Relaxed structures from a DFT study of these cases:
- Ru in place of one N atom in the top plane of the TiN(100) surface
- Ru in place of one N atom 2.1 Å below the TiN(100) surface
- Ru in place of one N atom 4.3 Å below the TiN(100) surface

They can include metastable forms, forms that only their symmetry keeps from distorting, and reference structures, such as a clean host or a free molecule. Many lattices were held, and may come from another functional. Learned potentials proposed many of the starting structures, and made any amorphous part.

A slab (47 N, 1 Ru and 48 Ti atoms), relaxed in rev-vdW-DF2 with the first 32 atoms held:
96
Lattice="8.4645 0 0 0 8.4645 0 0 0 24.1" pbc="T T F"
N 0 0 5.5
Ti 2.116 0 5.5
N 4.232 0 5.5
Ti 6.348 0 5.5
Ti 0 2.116 5.5
N 2.116 2.116 5.5
Ti 4.232 2.116 5.5
N 6.348 2.116 5.5
N 0 4.232 5.5
Ti 2.116 4.232 5.5
N 4.232 4.232 5.5
Ti 6.348 4.232 5.5
Ti 0 6.348 5.5
N 2.116 6.348 5.5
Ti 4.232 6.348 5.5
N 6.348 6.348 5.5
Ti 0 0 7.616
N 2.116 0 7.616
Ti 4.232 0 7.616
N 6.348 0 7.616
N 0 2.116 7.616
Ti 2.116 2.116 7.616
N 4.232 2.116 7.616
Ti 6.348 2.116 7.616
Ti 0 4.232 7.616
N 2.116 4.232 7.616
Ti 4.232 4.232 7.616
N 6.348 4.232 7.616
N 0 6.348 7.616
Ti 2.116 6.348 7.616
N 4.232 6.348 7.616
Ti 6.348 6.348 7.616
N 0 0 9.734
N 4.232 0 9.735
Ti 0 2.116 9.722
N 2.116 2.116 9.735
Ti 4.232 2.116 9.715
N 6.348 2.116 9.735
N 0 4.232 9.734
Ti 2.113 4.236 9.725
N 4.232 4.232 9.735
Ti 6.352 4.236 9.725
Ti 0 6.348 9.73
N 2.116 6.348 9.734
Ti 4.232 6.348 9.722
N 6.348 6.348 9.734
Ti 2.113 8.461 9.725
Ti 6.352 8.461 9.725
N 2.115 -0.001 11.814
N 6.349 -0.001 11.815
N 0 2.116 11.81
N 4.232 2.116 11.801
N 2.115 4.233 11.814
N 6.349 4.233 11.815
N 0 6.348 11.835
N 4.232 6.348 11.81
Ti 0 0.006 11.864
Ti 4.232 0.011 11.858
Ti 2.128 2.116 11.858
Ti 6.337 2.116 11.858
Ti 0 4.226 11.864
Ti 4.232 4.221 11.858
Ti 2.122 6.348 11.863
Ti 6.342 6.348 11.863
Ti 0 2.116 13.9
Ti 4.232 2.116 13.892
Ti 2.088 4.261 13.917
Ti 6.377 4.261 13.917
Ti 0 6.348 13.898
Ti 4.232 6.348 13.9
Ti 2.088 8.436 13.917
Ti 6.377 8.436 13.917
N 4.232 0.005 13.955
N 2.122 2.116 13.955
N 6.343 2.116 13.955
N 0 4.234 13.985
N 4.232 4.227 13.955
N 2.114 6.348 13.985
N 6.35 6.348 13.985
N 0 8.463 13.985
Ti 4.232 0.041 15.922
Ti 2.157 2.116 15.922
Ti 6.308 2.116 15.921
Ti 4.232 4.192 15.921
Ti 0 0.082 15.988
Ti 0 4.15 15.988
Ti 2.198 6.348 15.988
Ti 6.266 6.348 15.988
N 2.14 0.023 16.076
N 6.325 0.023 16.076
N 0 2.116 16.125
N 4.232 2.116 16.1
N 2.139 4.209 16.076
N 6.325 4.209 16.076
N 4.232 6.348 16.125
Ru 0.001 6.349 17.134

A slab (47 N, 1 Ru and 48 Ti atoms), relaxed in rev-vdW-DF2 with the first 32 atoms held:
96
Lattice="8.4645 0 0 0 8.4645 0 0 0 24.1" pbc="T T F"
N 0 0 5.5
Ti 2.116 0 5.5
N 4.232 0 5.5
Ti 6.348 0 5.5
Ti 0 2.116 5.5
N 2.116 2.116 5.5
Ti 4.232 2.116 5.5
N 6.348 2.116 5.5
N 0 4.232 5.5
Ti 2.116 4.232 5.5
N 4.232 4.232 5.5
Ti 6.348 4.232 5.5
Ti 0 6.348 5.5
N 2.116 6.348 5.5
Ti 4.232 6.348 5.5
N 6.348 6.348 5.5
Ti 0 0 7.616
N 2.116 0 7.616
Ti 4.232 0 7.616
N 6.348 0 7.616
N 0 2.116 7.616
Ti 2.116 2.116 7.616
N 4.232 2.116 7.616
Ti 6.348 2.116 7.616
Ti 0 4.232 7.616
N 2.116 4.232 7.616
Ti 4.232 4.232 7.616
N 6.348 4.232 7.616
N 0 6.348 7.616
Ti 2.116 6.348 7.616
N 4.232 6.348 7.616
Ti 6.348 6.348 7.616
N 0 0 9.746
N 4.233 0.001 9.737
Ti 6.354 0.007 9.721
N 2.115 2.114 9.728
Ti 4.237 2.116 9.719
N 6.347 2.118 9.736
Ti 8.458 2.111 9.721
Ti 2.113 4.232 9.734
N 4.23 4.235 9.733
Ti 6.349 4.228 9.719
N 8.463 4.232 9.737
N 2.117 6.347 9.733
N 6.351 6.35 9.728
Ti 0.005 6.352 9.749
Ti 4.232 6.351 9.734
Ti 2.113 8.459 9.749
N 6.355 0.012 11.813
Ti 2.114 2.083 11.833
N 4.23 2.117 11.809
N 8.453 2.109 11.813
N 2.111 4.217 11.812
N 6.347 4.235 11.809
Ti 2.116 6.349 11.815
N 4.248 6.354 11.812
Ti 6.382 6.351 11.834
Ti 4.224 0.002 11.867
Ti 6.34 2.125 11.859
Ti 4.225 4.24 11.86
Ti 8.463 4.241 11.867
N 0.014 6.348 11.852
Ti 0.009 8.456 11.884
N 2.117 8.45 11.852
Ti 2.051 4.082 13.842
Ti 4.383 6.414 13.843
Ti 2.092 0.027 13.928
Ti 6.352 0.025 13.921
Ti 4.204 2.132 13.915
Ti 8.44 2.113 13.921
N 4.234 4.231 13.942
Ti 6.333 4.26 13.915
Ti 8.438 6.373 13.929
N 4.244 0.036 13.967
N 8.455 0.01 14.021
N 2.096 2.068 13.994
N 6.325 2.14 13.967
N 8.429 4.22 13.967
N 6.396 6.369 13.994
Ru 2.362 6.103 14.965
Ti 6.284 2.181 15.944
Ti 4.186 4.278 15.926
Ti 8.337 0.128 16.012
Ti 2.095 2.134 16
Ti 0.01 4.248 15.958
Ti 6.331 6.37 16
Ti 4.217 8.455 15.958
N 6.275 0.068 16.119
N 4.194 2.163 16.105
N 8.397 2.19 16.119
N 6.302 4.27 16.105
N 2.057 4.234 16.203
N 4.23 6.407 16.203
N 2.021 0.149 16.437
N 8.316 6.444 16.436
Ti 1.73 6.736 16.961

A slab (47 N, 1 Ru and 48 Ti atoms), relaxed in rev-vdW-DF2 with the first 32 atoms held:
96
Lattice="8.4645 0 0 0 8.4645 0 0 0 24.1" pbc="T T F"
N 0 0 5.5
Ti 2.116 0 5.5
N 4.232 0 5.5
Ti 6.348 0 5.5
Ti 0 2.116 5.5
N 2.116 2.116 5.5
Ti 4.232 2.116 5.5
N 6.348 2.116 5.5
N 0 4.232 5.5
Ti 2.116 4.232 5.5
N 4.232 4.232 5.5
Ti 6.348 4.232 5.5
Ti 0 6.348 5.5
N 2.116 6.348 5.5
Ti 4.232 6.348 5.5
N 6.348 6.348 5.5
Ti 0 0 7.616
N 2.116 0 7.616
Ti 4.232 0 7.616
N 6.348 0 7.616
N 0 2.116 7.616
Ti 2.116 2.116 7.616
N 4.232 2.116 7.616
Ti 6.348 2.116 7.616
Ti 0 4.232 7.616
N 2.116 4.232 7.616
Ti 4.232 4.232 7.616
N 6.348 4.232 7.616
N 0 6.348 7.616
Ti 2.116 6.348 7.616
N 4.232 6.348 7.616
Ti 6.348 6.348 7.616
Ti 4.233 2.116 9.622
Ti 0.001 2.116 9.693
N 2.094 2.117 9.731
N 6.371 2.117 9.731
N 4.233 4.255 9.731
Ti 0 6.349 9.719
Ti 4.233 6.349 9.693
N 4.233 8.443 9.731
Ti 2.129 0.012 9.758
Ti 6.337 0.012 9.758
N 0 4.236 9.758
Ti 2.128 4.221 9.758
Ti 6.337 4.221 9.759
N 2.113 6.349 9.758
N 6.352 6.349 9.758
N 0 8.462 9.758
N 0.001 6.349 11.848
N 0.002 2.117 11.865
Ti 1.955 2.117 11.889
Ru 4.234 2.118 11.941
Ti 6.514 2.117 11.889
Ti 0.001 4.281 11.911
N 2.096 4.254 11.867
N 6.371 4.254 11.867
Ti 4.233 4.398 11.888
Ti 2.07 6.349 11.911
Ti 6.397 6.349 11.911
N 4.233 6.35 11.865
Ti 4.233 8.304 11.889
Ti 0.001 8.418 11.911
N 2.096 8.444 11.867
N 6.37 8.444 11.867
Ti 2.161 0.045 13.977
Ti 6.306 0.045 13.978
Ti 0.002 2.117 14.05
N 0.002 4.241 14.037
Ti 2.161 4.19 13.977
Ti 6.306 4.19 13.978
Ti 0.002 6.35 13.985
N 2.11 6.35 14.037
Ti 4.233 6.35 14.05
N 6.357 6.35 14.037
N 0.001 8.459 14.037
N 2.1 2.118 14.08
N 6.367 2.118 14.08
N 4.234 4.251 14.08
N 4.234 8.448 14.08
Ti 4.234 2.118 14.293
Ti 0.002 4.269 16.014
Ti 2.083 6.35 16.014
Ti 6.385 6.35 16.014
Ti 0.002 8.431 16.014
Ti 2.075 2.118 16.089
Ti 6.393 2.118 16.089
Ti 4.234 4.277 16.089
Ti 4.234 8.423 16.089
N 0.002 2.117 16.209
N 2.112 4.24 16.202
N 6.356 4.24 16.202
N 4.234 6.35 16.209
N 0.002 6.35 16.183
N 2.112 8.46 16.202
N 6.356 8.46 16.202
N 4.234 2.117 16.323
